Relaxed structures: P-3m1 HfS2(0001) on R-3m KDyS2(10-14)

12 cells of HfS2(0001) on 4 of KDyS2(10-14), with [5-1-40] along [3-2-1-1]; the film is strained by +2.2% and −0.9% in the plane and −0.3% along its normal. The learned potential PET-MAD placed the film on the substrate, for up to three pairs of terminations. DFT then relaxed up to 6 Å on each side of the interface, with the rest of the substrate held and the rest of the film rigid, and the same atoms of each slab alone.

The interface (28 Dy, 48 Hf, 28 K and 152 S atoms), relaxed in r2SCAN+rVV10:
256
Lattice="4.0184 8.6279 0 -12.0551 8.6279 0 0 0 56" pbc="T T F"
K -8.031 5.969 7.275
K -4.013 5.969 7.275
K 0.006 5.969 7.275
S -10.043 8.453 7.27
S -6.025 8.453 7.27
S -2.007 8.453 7.27
S 2.012 8.453 7.27
K -8.031 14.597 7.275
S -2.008 3.482 7.622
S -10.044 12.11 7.622
S -6.026 12.11 7.622
S -2.008 12.11 7.622
Dy 0 1.564 7.654
Dy -8.037 10.192 7.654
Dy -4.018 10.192 7.654
Dy 0 10.192 7.654
S 0.001 1.685 10.299
S -8.036 10.313 10.299
S -4.018 10.313 10.299
S 0.001 10.313 10.299
Dy -2.01 3.602 10.37
K -10.044 7.853 10.372
K -6.026 7.853 10.372
K -2.007 7.853 10.372
K 2.011 7.853 10.372
Dy -10.046 12.23 10.37
Dy -6.028 12.23 10.37
Dy -2.01 12.23 10.37
S -4.019 5.452 10.549
S 0 5.452 10.549
S -8.037 14.08 10.549
S -4.019 14.08 10.549
S -2.009 3.582 13.148
S -10.046 12.21 13.148
S -6.028 12.21 13.148
S -2.009 12.21 13.148
K 0 1.142 13.328
Dy -4.018 5.456 13.328
Dy 0 5.456 13.328
K -8.037 9.77 13.328
K -4.018 9.77 13.328
K 0 9.77 13.328
Dy -8.037 14.084 13.328
Dy -4.018 14.084 13.328
S -10.046 7.329 13.509
S -6.028 7.329 13.509
S -2.009 7.329 13.509
S 2.009 7.329 13.509
S -4.018 5.454 16.081
S 0 5.454 16.081
S -8.037 14.082 16.081
S -4.018 14.082 16.081
K -2.009 3.013 16.262
Dy -10.046 7.327 16.262
Dy -6.028 7.327 16.262
Dy -2.009 7.327 16.262
Dy 2.009 7.327 16.262
K -10.046 11.641 16.262
K -6.028 11.641 16.262
K -2.009 11.641 16.262
S 0 0.573 16.443
S -8.037 9.201 16.443
S -4.018 9.201 16.443
S 0 9.201 16.443
S -10.046 7.325 19.015
S -6.028 7.325 19.015
S -2.009 7.325 19.015
S 2.009 7.325 19.015
Dy 0 0.571 19.196
K -4.018 4.885 19.196
K 0 4.885 19.196
Dy -8.037 9.199 19.196
Dy -4.018 9.199 19.196
Dy 0 9.199 19.196
K -8.037 13.513 19.196
K -4.018 13.513 19.196
S -2.009 2.444 19.377
S -10.046 11.072 19.377
S -6.028 11.072 19.377
S -2.009 11.072 19.377
S 0.001 0.561 21.956
S -8.038 9.187 21.968
S -4.02 9.19 21.971
S 0.004 9.19 21.97
Dy -2.007 2.408 22.137
K -6.023 6.787 22.136
K -2.001 6.786 22.135
K 1.998 6.776 22.134
Dy -10.041 11.04 22.143
Dy -6.035 11.031 22.14
Dy -2.007 11.023 22.142
K -6.026 15.404 22.118
S -4.018 4.316 22.239
S -4.015 12.939 22.235
S 0.001 4.309 22.255
S -8.038 12.945 22.255
S -2.013 2.515 24.879
Dy -4.012 4.415 24.862
Dy 0.007 4.389 24.901
S -10.037 11.131 24.883
S -6.033 11.145 24.88
S -2.006 11.145 24.885
Dy -8.053 13.044 24.904
Dy -4.013 13.031 24.853
K 0.002 0.042 25.112
S -6.025 6.16 25.212
S -1.993 6.179 25.196
S 1.995 6.172 25.207
S -6.03 14.797 25.19
K -8.024 8.66 25.277
K -4.026 8.679 25.319
K -0.007 8.693 25.324
S 0.19 3.424 28.229
S -8.458 13.455 28.247
S -2.843 5.564 28.331
S 0.515 7.01 28.295
S -5.819 7.721 28.346
S 3.914 8.437 28.287
S -2.48 9.152 28.332
S -8.805 9.852 28.302
S 0.843 10.6 28.306
S -5.465 11.306 28.346
S -2.147 12.753 28.346
S -5.132 14.905 28.347
Hf -1.038 1.73 29.69
Hf -0.72 5.325 29.715
Hf 2.642 6.745 29.676
Hf -9.727 11.784 29.673
Hf -4.058 3.883 29.768
Hf -7.067 6.037 29.78
Hf -3.722 7.455 29.782
Hf -10.053 8.175 29.758
Hf -0.364 8.906 29.764
Hf -6.702 9.632 29.784
Hf -3.369 11.067 29.787
Hf -6.369 13.223 29.757
S 1.421 5.057 31.103
S 1.776 8.654 31.128
S -10.98 10.126 31.119
S -7.326 15.134 31.146
S -1.915 3.611 31.151
S -4.961 5.779 31.212
S -1.596 7.211 31.182
S -7.965 7.961 31.203
S -4.606 9.378 31.214
S -1.258 10.804 31.204
S -7.658 11.551 31.161
S -4.281 12.973 31.206
S 0.161 3.373 34.172
S -2.853 5.53 34.172
S 0.496 6.968 34.172
S -5.867 7.687 34.172
S 3.844 8.406 34.172
S -2.518 9.125 34.172
S -8.88 9.844 34.172
S 0.831 10.563 34.172
S -5.532 11.282 34.172
S -2.183 12.72 34.172
S -8.546 13.439 34.172
S -5.197 14.877 34.172
Hf -1.08 1.688 35.597
Hf -4.093 3.845 35.597
Hf -0.745 5.283 35.597
Hf -7.107 6.002 35.597
Hf 2.604 6.721 35.597
Hf -3.759 7.44 35.597
Hf -10.121 8.159 35.597
Hf -0.41 8.878 35.597
Hf -6.772 9.597 35.597
Hf -3.424 11.035 35.597
Hf -9.786 11.754 35.597
Hf -6.438 13.192 35.597
S -1.981 3.598 37.022
S 1.368 5.036 37.022
S -4.995 5.755 37.022
S -1.646 7.193 37.022
S -8.008 7.912 37.022
S 1.703 8.631 37.022
S -4.66 9.35 37.022
S -11.022 10.069 37.022
S -1.311 10.788 37.022
S -7.673 11.507 37.022
S -4.325 12.945 37.022
S -7.339 15.102 37.022
S 0.161 3.373 40.041
S -2.853 5.53 40.041
S 0.496 6.968 40.041
S -5.867 7.687 40.041
S 3.844 8.406 40.041
S -2.518 9.125 40.041
S -8.88 9.844 40.041
S 0.831 10.563 40.041
S -5.532 11.282 40.041
S -2.183 12.72 40.041
S -8.546 13.439 40.041
S -5.197 14.877 40.041
Hf -1.08 1.688 41.466
Hf -4.093 3.845 41.466
Hf -0.745 5.283 41.466
Hf -7.107 6.002 41.466
Hf 2.604 6.721 41.466
Hf -3.759 7.44 41.466
Hf -10.121 8.159 41.466
Hf -0.41 8.878 41.466
Hf -6.772 9.597 41.466
Hf -3.424 11.035 41.466
Hf -9.786 11.754 41.466
Hf -6.438 13.192 41.466
S -1.981 3.598 42.892
S 1.368 5.036 42.892
S -4.995 5.755 42.892
S -1.646 7.193 42.892
S -8.008 7.912 42.892
S 1.703 8.631 42.892
S -4.66 9.35 42.892
S -11.022 10.069 42.892
S -1.311 10.788 42.892
S -7.673 11.507 42.892
S -4.325 12.945 42.892
S -7.339 15.102 42.892
S 0.129 3.354 45.904
S -2.885 5.511 45.904
S 0.464 6.949 45.904
S -5.898 7.668 45.904
S 3.813 8.387 45.904
S -2.55 9.106 45.904
S -8.912 9.825 45.904
S 0.799 10.544 45.904
S -5.564 11.263 45.904
S -2.215 12.701 45.904
S -8.577 13.42 45.904
S -5.229 14.858 45.904
Hf -1.112 1.673 47.328
Hf -4.126 3.83 47.328
Hf -0.777 5.268 47.328
Hf -7.14 5.987 47.328
Hf 2.571 6.706 47.328
Hf -3.791 7.425 47.328
Hf -10.154 8.144 47.328
Hf -0.443 8.863 47.328
Hf -6.805 9.582 47.328
Hf -3.456 11.02 47.328
Hf -9.819 11.739 47.328
Hf -6.47 13.177 47.328
S -2.021 3.575 48.752
S 1.328 5.013 48.752
S -5.034 5.732 48.752
S -1.686 7.17 48.752
S -8.048 7.889 48.752
S 1.663 8.608 48.752
S -4.699 9.327 48.752
S -11.062 10.046 48.752
S -1.351 10.765 48.752
S -7.713 11.484 48.752
S -4.365 12.922 48.752
S -7.378 15.079 48.752

The strained slab of P-3m1 HfS2(0001) alone (48 Hf and 96 S atoms), relaxed in r2SCAN+rVV10:
144
Lattice="4.0184 8.6279 0 -12.0551 8.6279 0 0 0 33.6" pbc="T T F"
S 0.209 3.407 6.589
S -2.805 5.564 6.589
S 0.543 7.002 6.588
S -5.82 7.721 6.588
S 3.892 8.439 6.588
S -2.47 9.159 6.588
S -8.833 9.878 6.589
S 0.878 10.597 6.588
S -5.484 11.315 6.588
S -2.136 12.754 6.589
S -8.498 13.472 6.588
S -5.149 14.911 6.588
Hf -1.03 1.717 8.011
Hf -4.044 3.874 8.014
Hf -0.696 5.312 8.015
Hf -7.058 6.03 8.014
Hf 2.653 6.751 8.013
Hf -3.71 7.469 8.012
Hf -10.071 8.188 8.014
Hf -0.36 8.907 8.013
Hf -6.723 9.627 8.014
Hf -3.374 11.064 8.014
Hf -9.736 11.783 8.015
Hf -6.389 13.222 8.011
S -1.938 3.63 9.436
S 1.412 5.069 9.437
S -4.951 5.788 9.436
S -1.603 7.226 9.437
S -7.965 7.944 9.436
S 1.746 8.664 9.435
S -4.617 9.382 9.436
S -10.979 10.101 9.436
S -1.267 10.82 9.436
S -7.63 11.54 9.437
S -4.282 12.977 9.436
S -7.295 15.134 9.435
S 0.161 3.379 12.433
S -2.853 5.536 12.433
S 0.496 6.974 12.433
S -5.867 7.693 12.433
S 3.844 8.412 12.433
S -2.518 9.131 12.433
S -8.881 9.85 12.433
S 0.831 10.569 12.433
S -5.532 11.287 12.433
S -2.183 12.726 12.433
S -8.546 13.444 12.433
S -5.197 14.883 12.433
Hf -1.08 1.694 13.858
Hf -4.094 3.851 13.858
Hf -0.745 5.289 13.858
Hf -7.107 6.008 13.858
Hf 2.604 6.727 13.858
Hf -3.759 7.446 13.858
Hf -10.121 8.165 13.858
Hf -0.41 8.883 13.858
Hf -6.772 9.602 13.858
Hf -3.424 11.04 13.858
Hf -9.786 11.759 13.858
Hf -6.438 13.197 13.858
S -1.981 3.603 15.283
S 1.368 5.041 15.283
S -4.995 5.76 15.283
S -1.646 7.198 15.283
S -8.008 7.917 15.283
S 1.703 8.636 15.283
S -4.66 9.355 15.283
S -11.022 10.074 15.283
S -1.311 10.793 15.283
S -7.674 11.512 15.283
S -4.325 12.95 15.283
S -7.339 15.107 15.283
S 0.161 3.379 18.302
S -2.853 5.536 18.302
S 0.496 6.974 18.302
S -5.867 7.693 18.302
S 3.844 8.412 18.302
S -2.518 9.131 18.302
S -8.881 9.85 18.302
S 0.831 10.569 18.302
S -5.532 11.287 18.302
S -2.183 12.726 18.302
S -8.546 13.444 18.302
S -5.197 14.883 18.302
Hf -1.08 1.694 19.727
Hf -4.094 3.851 19.727
Hf -0.745 5.289 19.727
Hf -7.107 6.008 19.727
Hf 2.604 6.727 19.727
Hf -3.759 7.446 19.727
Hf -10.121 8.165 19.727
Hf -0.41 8.883 19.727
Hf -6.772 9.602 19.727
Hf -3.424 11.04 19.727
Hf -9.786 11.759 19.727
Hf -6.438 13.197 19.727
S -1.981 3.603 21.152
S 1.368 5.041 21.152
S -4.995 5.76 21.152
S -1.646 7.198 21.152
S -8.008 7.917 21.152
S 1.703 8.636 21.152
S -4.66 9.355 21.152
S -11.022 10.074 21.152
S -1.311 10.793 21.152
S -7.674 11.512 21.152
S -4.325 12.95 21.152
S -7.339 15.107 21.152
S 0.129 3.36 24.165
S -2.885 5.517 24.165
S 0.464 6.955 24.165
S -5.898 7.674 24.165
S 3.813 8.393 24.165
S -2.55 9.112 24.165
S -8.912 9.831 24.165
S 0.799 10.55 24.165
S -5.564 11.269 24.165
S -2.215 12.707 24.165
S -8.577 13.425 24.165
S -5.229 14.864 24.165
Hf -1.113 1.679 25.588
Hf -4.126 3.836 25.588
Hf -0.778 5.274 25.588
Hf -7.14 5.993 25.588
Hf 2.571 6.712 25.588
Hf -3.791 7.431 25.588
Hf -10.154 8.15 25.588
Hf -0.443 8.869 25.588
Hf -6.805 9.588 25.588
Hf -3.457 11.026 25.588
Hf -9.819 11.745 25.588
Hf -6.47 13.183 25.588
S -2.021 3.58 27.012
S 1.328 5.018 27.012
S -5.034 5.737 27.012
S -1.686 7.175 27.012
S -8.048 7.894 27.012
S 1.663 8.613 27.012
S -4.699 9.332 27.012
S -11.062 10.052 27.012
S -1.351 10.771 27.012
S -7.713 11.489 27.012
S -4.365 12.928 27.012
S -7.378 15.084 27.012
